Relaxed surfaces of BaMoO3 (Pm-3m)

Miller indices refer to the conventional cell with roughly a = 4.0 Å. A slab's termination, or an adsorbate's site, needn't be the most stable one. Unless it was free, the lattice is the bulk crystal's, which may come from another functional.

A (100) slab with BaO beyond the crystal's formula (Ba4Mo3O10), relaxed in PBEsol:
17
Lattice="4.0096 0 0 0 4.0096 0 0 0 27.8289" pbc="T T F"
O 2.005 2.005 7.874
Ba 0 0 7.981
O 2.005 0 9.877
O 0 2.005 9.877
Mo 2.005 2.005 9.881
Ba 0 0 11.919
O 2.005 2.005 11.921
O 2.005 0 13.914
O 0 2.005 13.914
Mo 2.005 2.005 13.914
Ba 0 0 15.91
O 2.005 2.005 15.907
Mo 2.005 2.005 17.948
O 2.005 0 17.952
O 0 2.005 17.952
Ba 0 0 19.848
O 2.005 2.005 19.955
